Relaxed structures from a DFT study of P on Si's site at the perfect screw dislocation in SiC (F-43m)

They can include metastable forms and reference structures, such as a clean host or a free molecule. Learned potentials proposed many of the starting structures, and made any amorphous part.

The defect in the dipole's cell (C288PSi287, net moment 0.2 μB), relaxed in r2SCAN:
576
Lattice="16.3671 -15.1168 1.5399 15.8743 15.1168 -1.5401 0 0 12.3218" pbc="T T T"
Si 23.153 7.869 -0.747
C 10.64 7.191 -0.567
C 21.361 7.27 -0.591
Si 10.643 5.306 -0.518
Si 12.423 7.83 -0.463
Si 19.551 10.424 -0.459
C 14.234 4.709 -0.383
C 19.58 4.759 -0.441
Si 16.008 5.358 -0.379
C 16 7.244 -0.411
Si 17.778 7.891 -0.44
C 12.42 9.716 -0.433
C 17.77 9.779 -0.397
Si 14.194 10.365 -0.364
Si 14.261 2.822 -0.274
C 14.174 12.25 -0.251
Si 15.937 12.909 -0.22
Si 31.342 0.306 0.02
P 23.102 0.424 -0.033
C 15.879 14.795 -0.025
C 10.924 -0.392 0.05
Si 4.422 0.368 0.07
C 19.782 -2.797 0.311
Si 10.879 -2.281 0.298
C 4.373 2.248 0.3
Si 27.695 2.785 0.326
Si 21.56 -2.171 0.38
C 25.907 2.119 0.416
C 9.129 -2.991 0.525
Si 6.147 2.868 0.506
Si 9.096 -4.819 0.603
C 6.143 4.755 0.584
C 23.402 -5.344 0.669
Si 24.064 5.345 0.695
C 24.065 7.229 0.739
C 7.285 -5.365 0.842
Si 7.937 5.339 0.816
C 7.942 7.229 0.772
Si 25.189 -4.747 0.912
C 22.262 4.775 0.915
Si 9.737 7.829 0.929
C 25.168 -2.816 0.988
Si 22.239 2.925 1.007
Si 20.462 7.906 0.986
C 20.461 9.795 1.035
Si 5.422 -2.138 1.146
C 8.271 -0.462 1.123
C 9.804 2.145 1.075
C 11.551 4.685 1.066
Si 13.33 5.328 1.132
Si 18.681 5.385 1.109
C 13.322 7.214 1.095
C 18.679 7.27 1.083
Si 15.099 7.861 1.13
Si 11.52 10.343 1.093
C 3.65 -2.801 1.203
Si 26.961 -2.253 1.215
C 20.486 2.254 1.211
Si 11.575 2.797 1.177
C 16.908 4.737 1.171
C 15.09 9.747 1.168
Si 16.865 10.397 1.169
C 15.164 2.195 1.304
Si 16.926 2.852 1.278
C 16.837 12.283 1.285
C 26.854 -0.374 1.464
C 18.764 -0.291 1.527
Si 9.948 0.266 1.463
Si 15.225 0.309 1.509
Si 28.662 0.281 1.549
Si 20.486 0.376 1.451
C 13.475 -0.35 1.557
C 5.317 -0.257 1.579
Si 1.752 0.338 1.552
Si 13.521 -2.236 1.749
C 15.409 -12.923 1.751
Si 17.177 -12.267 1.774
C 17.089 -2.832 1.768
Si 18.852 -2.176 1.786
C 28.602 2.162 1.813
Si 3.475 2.874 1.843
C 17.155 -10.38 1.881
Si 13.577 -9.793 1.918
Si 18.931 -9.734 1.943
Si 15.347 -7.257 1.921
C 15.339 -5.37 1.884
Si 17.114 -4.719 1.883
C 11.757 -2.889 1.854
C 11.792 -10.442 1.983
C 13.567 -7.906 1.956
C 18.926 -7.846 1.969
C 20.708 -5.317 2.017
Si 11.766 -4.773 1.96
Si 8.182 -2.25 2.012
Si 9.985 -7.287 2.123
Si 20.709 -7.209 2.065
C 9.986 -5.409 2.123
Si 22.499 -4.702 2.149
C 22.51 -2.794 2.054
Si 6.998 0.444 2.108
C 7.053 2.308 2.099
Si 24.99 2.808 2.096
C 24.98 4.694 2.163
Si 23.157 7.879 2.333
Si 6.378 -4.696 2.445
C 8.858 4.698 2.43
C 26.106 -5.406 2.468
C 6.386 -2.795 2.541
Si 23.097 0.467 2.549
C 23.176 2.301 2.483
Si 8.86 2.805 2.495
Si 21.36 5.393 2.502
C 10.636 7.208 2.515
C 21.364 7.273 2.491
Si 24.308 -2.262 2.58
C 19.581 4.762 2.641
Si 10.645 5.317 2.563
Si 12.421 7.837 2.618
Si 17.777 7.889 2.641
C 12.412 9.724 2.648
Si 19.549 10.418 2.621
C 27.876 -2.889 2.739
C 14.23 4.704 2.698
Si 16.006 5.355 2.702
C 15.999 7.241 2.67
C 17.769 9.775 2.682
Si 14.19 10.369 2.717
Si 2.728 -2.177 2.809
Si 29.642 -2.237 2.844
C 12.48 2.161 2.781
C 17.828 2.227 2.838
Si 14.254 2.815 2.808
Si 19.587 2.882 2.751
C 14.163 12.256 2.831
Si 15.93 12.911 2.862
C 29.594 -0.351 3.038
C 21.443 -0.255 3.007
Si 12.535 0.279 3.046
Si 17.875 0.342 3.038
C 10.732 -0.376 3.135
C 2.629 -0.294 3.06
C 16.131 -0.32 3.075
Si 26.08 0.27 3.132
Si 31.347 0.307 3.083
Si 4.365 0.358 3.143
C 15.865 14.797 3.061
C 18.075 -12.892 3.293
Si 14.504 -12.3 3.325
C 14.423 -2.865 3.305
Si 16.185 -2.206 3.273
C 14.477 -10.412 3.434
Si 16.255 -9.761 3.43
Si 14.441 -4.75 3.416
C 19.774 -2.799 3.39
Si 10.836 -2.252 3.378
C 24.398 -0.465 3.445
C 4.371 2.25 3.381
Si 27.701 2.798 3.417
C 19.828 -10.358 3.49
C 16.246 -7.874 3.462
Si 12.672 -7.283 3.515
Si 18.026 -7.227 3.492
C 12.668 -5.4 3.485
C 18.018 -5.337 3.45
Si 19.798 -4.694 3.513
Si 21.544 -2.149 3.455
C 25.926 2.145 3.518
Si 10.896 -9.805 3.57
Si 21.608 -9.727 3.63
C 10.89 -7.925 3.618
C 21.608 -7.845 3.639
C 9.047 -2.82 3.601
Si 6.136 2.923 3.596
Si 9.066 -4.743 3.68
C 6.138 4.784 3.672
Si 23.4 -7.249 3.798
C 23.406 -5.363 3.75
Si 24.061 5.343 3.775
C 24.064 7.229 3.816
C 7.281 -5.347 3.923
Si 7.941 5.346 3.899
C 7.943 7.233 3.856
Si 25.217 -4.821 3.99
C 22.266 4.753 4.004
Si 9.736 7.831 4.028
C 25.249 -2.99 4.067
Si 22.26 2.874 4.093
C 11.545 4.676 4.147
Si 20.458 7.905 4.067
C 20.454 9.788 4.117
Si 5.424 -2.159 4.224
C 9.785 2.118 4.178
Si 13.327 5.324 4.212
Si 18.68 5.385 4.19
C 13.32 7.212 4.173
C 18.677 7.268 4.163
Si 15.099 7.861 4.21
C 15.091 9.747 4.246
Si 11.517 10.34 4.186
Si 16.866 10.398 4.248
C 3.65 -2.812 4.282
Si 27.001 -2.282 4.296
C 20.492 2.249 4.289
Si 11.565 2.782 4.265
C 16.907 4.736 4.251
C 15.163 2.194 4.381
Si 16.925 2.851 4.358
C 16.84 12.286 4.362
C 27.042 -0.393 4.547
Si 20.535 0.372 4.525
C 13.473 -0.354 4.605
C 5.259 -0.292 4.636
C 18.782 -0.287 4.606
Si 1.749 0.338 4.644
Si 15.222 0.307 4.571
Si 28.74 0.278 4.632
Si 6.979 0.417 4.624
Si 9.902 0.241 4.721
C 15.41 -12.923 4.828
Si 13.516 -2.239 4.817
Si 17.177 -12.269 4.853
C 11.752 -2.895 4.911
C 17.089 -2.83 4.851
Si 18.853 -2.171 4.866
C 28.619 2.162 4.892
Si 3.473 2.874 4.927
C 17.154 -10.381 4.96
Si 13.58 -9.788 5.001
Si 18.931 -9.737 5.023
C 13.57 -7.902 5.039
C 18.924 -7.85 5.049
Si 15.348 -7.255 5.003
C 15.339 -5.368 4.967
Si 11.764 -4.777 5.028
Si 17.114 -4.718 4.965
C 11.799 -10.432 5.068
Si 20.706 -7.217 5.144
C 20.7 -5.329 5.095
C 22.487 -2.823 5.11
C 24.378 -0.47 5.133
Si 9.984 -7.287 5.185
C 9.984 -5.409 5.172
Si 22.487 -4.714 5.22
C 7.042 2.24 5.157
Si 24.963 2.804 5.18
C 24.971 4.695 5.245
Si 8.175 -2.301 5.269
Si 23.154 7.871 5.414
Si 6.368 -4.71 5.534
Si 24.293 -2.301 5.482
C 8.849 4.691 5.509
C 26.103 -5.405 5.581
C 6.368 -2.823 5.643
C 8.264 -0.471 5.609
C 23.163 2.241 5.593
Si 8.84 2.797 5.574
Si 10.642 5.306 5.644
Si 21.358 5.396 5.574
C 10.64 7.192 5.595
C 21.361 7.273 5.569
C 19.58 4.759 5.72
Si 12.423 7.831 5.699
Si 17.779 7.891 5.721
C 12.419 9.716 5.729
Si 19.552 10.423 5.702
C 27.87 -2.894 5.845
Si 19.588 2.877 5.826
C 14.235 4.708 5.778
Si 16.009 5.358 5.783
C 16 7.244 5.75
C 17.77 9.779 5.763
Si 14.193 10.365 5.798
Si 2.733 -2.172 5.888
Si 29.636 -2.24 5.938
C 12.499 2.165 5.862
C 17.826 2.225 5.917
Si 14.262 2.822 5.888
C 14.172 12.251 5.91
Si 15.936 12.909 5.941
Si 26.021 0.244 6.032
C 2.659 -0.287 6.144
C 21.379 -0.291 6.111
Si 12.619 0.279 6.124
Si 17.867 0.34 6.109
Si 23.098 0.419 6.123
C 15.877 14.795 6.138
C 10.924 -0.392 6.211
C 29.588 -0.354 6.152
C 16.114 -0.32 6.153
Si 31.34 0.306 6.183
Si 4.422 0.367 6.232
C 18.073 -12.892 6.375
Si 14.51 -12.295 6.406
C 14.412 -2.861 6.384
Si 16.177 -2.206 6.352
C 14.482 -10.41 6.515
Si 16.257 -9.761 6.51
C 16.247 -7.875 6.543
C 18.017 -5.341 6.531
Si 14.436 -4.748 6.497
C 19.771 -2.811 6.471
Si 10.879 -2.28 6.459
Si 21.542 -2.16 6.529
C 4.373 2.248 6.461
Si 27.688 2.783 6.486
C 19.828 -10.356 6.572
Si 12.667 -7.28 6.596
Si 18.025 -7.228 6.572
C 12.66 -5.394 6.566
Si 19.795 -4.7 6.592
C 25.904 2.118 6.575
Si 10.889 -9.801 6.651
Si 21.607 -9.72 6.72
C 10.882 -7.912 6.698
C 21.608 -7.837 6.723
C 9.129 -2.99 6.686
Si 6.147 2.868 6.667
C 6.143 4.755 6.746
C 23.4 -5.344 6.83
Si 9.096 -4.818 6.764
Si 23.402 -7.239 6.88
Si 24.063 5.348 6.856
C 7.942 7.231 6.933
C 24.066 7.232 6.901
C 7.285 -5.364 7.003
Si 7.937 5.34 6.978
Si 25.185 -4.742 7.073
C 22.26 4.783 7.081
Si 9.736 7.831 7.091
Si 20.463 7.905 7.149
C 25.162 -2.813 7.152
C 9.804 2.145 7.236
Si 22.253 2.926 7.154
C 11.551 4.685 7.227
C 18.68 7.27 7.244
C 20.462 9.795 7.197
Si 5.422 -2.138 7.307
C 8.271 -0.461 7.284
Si 11.575 2.797 7.338
C 16.909 4.737 7.332
Si 13.33 5.328 7.293
Si 18.682 5.385 7.269
C 13.322 7.214 7.255
Si 15.099 7.861 7.291
C 15.091 9.747 7.329
Si 11.519 10.344 7.254
Si 16.865 10.397 7.33
C 3.65 -2.802 7.364
Si 26.954 -2.252 7.377
C 20.491 2.251 7.369
Si 16.927 2.851 7.439
C 16.837 12.283 7.445
C 15.164 2.194 7.465
C 26.841 -0.375 7.625
Si 9.948 0.266 7.625
Si 20.48 0.361 7.601
C 13.476 -0.351 7.719
C 5.317 -0.257 7.74
C 18.75 -0.293 7.691
Si 1.751 0.338 7.714
Si 15.226 0.308 7.671
Si 28.651 0.28 7.71
C 15.409 -12.923 7.912
Si 17.176 -12.268 7.935
C 17.084 -2.834 7.929
Si 13.521 -2.236 7.91
Si 18.846 -2.177 7.943
C 17.154 -10.38 8.042
C 15.337 -5.371 8.045
Si 17.111 -4.721 8.044
C 11.757 -2.889 8.015
C 28.599 2.162 7.973
Si 3.474 2.874 8.004
C 11.792 -10.441 8.144
Si 13.576 -9.794 8.079
Si 18.93 -9.735 8.104
C 13.567 -7.906 8.117
C 18.926 -7.847 8.13
Si 15.347 -7.258 8.082
Si 11.766 -4.772 8.121
Si 20.708 -7.209 8.226
C 20.706 -5.318 8.178
C 22.504 -2.794 8.212
Si 8.182 -2.25 8.173
Si 9.986 -7.285 8.284
C 9.987 -5.407 8.284
Si 22.496 -4.697 8.308
Si 6.998 0.444 8.269
C 7.053 2.309 8.259
Si 24.981 2.806 8.254
C 24.98 4.694 8.323
Si 23.157 7.878 8.495
C 26.104 -5.402 8.631
Si 6.378 -4.697 8.607
Si 23.111 0.444 8.634
C 8.858 4.699 8.591
C 6.386 -2.795 8.702
Si 24.294 -2.246 8.742
C 23.173 2.305 8.65
Si 8.86 2.805 8.656
Si 10.645 5.317 8.723
Si 21.362 5.389 8.663
C 10.636 7.208 8.675
C 21.365 7.272 8.656
C 19.582 4.761 8.802
C 15.999 7.241 8.831
Si 12.421 7.837 8.778
Si 17.777 7.889 8.801
C 12.413 9.724 8.808
C 17.769 9.775 8.843
Si 19.55 10.418 8.782
C 27.873 -2.887 8.901
C 12.48 2.161 8.942
Si 19.591 2.88 8.904
C 14.231 4.703 8.859
Si 16.007 5.355 8.863
Si 14.19 10.369 8.878
Si 2.728 -2.177 8.97
Si 29.639 -2.237 9.006
C 17.83 2.227 9
Si 14.254 2.815 8.969
C 14.164 12.256 8.991
Si 15.931 12.911 9.023
C 29.586 -0.351 9.2
C 2.629 -0.294 9.22
C 16.131 -0.321 9.241
C 21.435 -0.257 9.165
Si 12.536 0.279 9.208
Si 17.874 0.341 9.2
Si 31.343 0.307 9.245
C 15.865 14.797 9.221
C 10.733 -0.376 9.296
Si 26.061 0.267 9.296
Si 4.365 0.358 9.304
Si 16.184 -2.207 9.434
C 18.075 -12.892 9.454
Si 14.502 -12.301 9.485
C 14.423 -2.865 9.466
C 19.769 -2.801 9.549
Si 10.836 -2.252 9.539
C 4.371 2.25 9.542
C 14.477 -10.413 9.595
Si 16.255 -9.762 9.591
C 16.246 -7.874 9.623
C 12.668 -5.4 9.646
C 18.017 -5.338 9.611
Si 14.441 -4.75 9.577
Si 21.536 -2.14 9.603
C 24.371 -0.445 9.642
Si 27.7 2.797 9.576
C 19.828 -10.358 9.652
Si 10.895 -9.806 9.73
Si 12.671 -7.284 9.675
Si 18.025 -7.227 9.653
Si 19.796 -4.694 9.671
C 25.924 2.145 9.677
Si 21.608 -9.727 9.791
C 10.89 -7.926 9.778
C 21.608 -7.844 9.8
Si 9.067 -4.743 9.841
C 9.047 -2.82 9.763
Si 6.136 2.923 9.757
C 6.138 4.784 9.833
C 23.406 -5.359 9.91
Si 24.059 5.337 9.933
Si 23.4 -7.247 9.959
C 7.944 7.234 10.016
C 24.063 7.224 9.978
C 7.281 -5.348 10.085
Si 7.941 5.346 10.06
Si 25.215 -4.814 10.151
C 25.245 -2.977 10.231
Si 22.261 2.859 10.231
C 22.267 4.742 10.174
Si 9.737 7.831 10.188
Si 20.458 7.904 10.229
C 9.785 2.118 10.338
C 11.545 4.676 10.307
Si 18.679 5.384 10.349
C 13.32 7.212 10.334
C 18.677 7.268 10.325
C 20.454 9.788 10.279
Si 11.519 10.339 10.346
C 3.65 -2.812 10.442
Si 5.424 -2.159 10.385
C 20.493 2.252 10.449
Si 11.565 2.782 10.426
C 16.907 4.737 10.412
Si 13.327 5.324 10.373
Si 15.099 7.861 10.37
C 15.091 9.747 10.407
Si 16.867 10.398 10.409
Si 27 -2.282 10.459
C 15.163 2.194 10.542
Si 16.926 2.852 10.517
C 16.841 12.286 10.523
C 27.028 -0.394 10.715
Si 15.221 0.307 10.733
Si 20.54 0.379 10.659
C 13.473 -0.354 10.767
C 5.259 -0.292 10.797
C 18.792 -0.286 10.775
Si 1.749 0.338 10.804
Si 28.733 0.277 10.795
Si 6.979 0.416 10.785
Si 9.902 0.241 10.882
C 15.408 -12.923 10.989
Si 17.176 -12.269 11.014
C 17.091 -2.829 11.014
Si 13.516 -2.239 10.978
Si 18.856 -2.17 11.024
C 17.154 -10.381 11.121
C 15.34 -5.368 11.128
Si 17.115 -4.717 11.126
C 11.752 -2.895 11.072
C 28.618 2.162 11.053
Si 3.474 2.874 11.088
C 11.798 -10.433 11.229
Si 13.579 -9.789 11.162
Si 18.931 -9.736 11.184
C 13.569 -7.902 11.2
C 18.925 -7.849 11.21
Si 15.349 -7.255 11.164
Si 11.764 -4.778 11.189
Si 9.983 -7.29 11.345
Si 20.707 -7.216 11.305
C 9.983 -5.41 11.333
C 20.701 -5.326 11.256
C 22.488 -2.818 11.272
C 24.352 -0.446 11.325
C 7.042 2.24 11.318
Si 24.979 2.79 11.33
Si 22.488 -4.714 11.38
Si 8.175 -2.301 11.43
C 24.962 4.68 11.407
C 26.104 -5.404 11.74
Si 6.367 -4.71 11.695
Si 24.29 -2.309 11.652
Si 8.84 2.797 11.735
C 8.849 4.691 11.669
Si 21.357 5.394 11.733
C 6.368 -2.823 11.804
C 8.264 -0.471 11.77
C 23.156 2.186 11.768
C 27.873 -2.894 12.004
Si 2.734 -2.171 12.049
C 12.498 2.165 12.023
Si 19.586 2.879 11.984
Si 29.638 -2.24 12.098
C 17.826 2.226 12.078
Si 26.037 0.253 12.208
C 29.59 -0.354 12.311
C 2.659 -0.287 12.305
C 16.118 -0.319 12.316
C 21.434 -0.26 12.268
Si 12.618 0.279 12.285
Si 17.87 0.342 12.27
C 18.073 -12.891 12.535
C 14.414 -2.861 12.546
Si 16.178 -2.205 12.513
Si 14.51 -12.296 12.566
C 14.482 -10.41 12.676
C 19.828 -10.356 12.733
Si 16.258 -9.76 12.671
C 16.249 -7.873 12.704
Si 18.027 -7.226 12.733
C 12.659 -5.395 12.727
C 18.021 -5.336 12.692
Si 14.436 -4.748 12.658
Si 10.888 -9.807 12.811
Si 12.666 -7.282 12.756
Si 19.801 -4.696 12.753
Si 21.607 -9.72 12.881
C 10.879 -7.917 12.859
C 21.609 -7.837 12.884
Si 23.403 -7.24 13.041
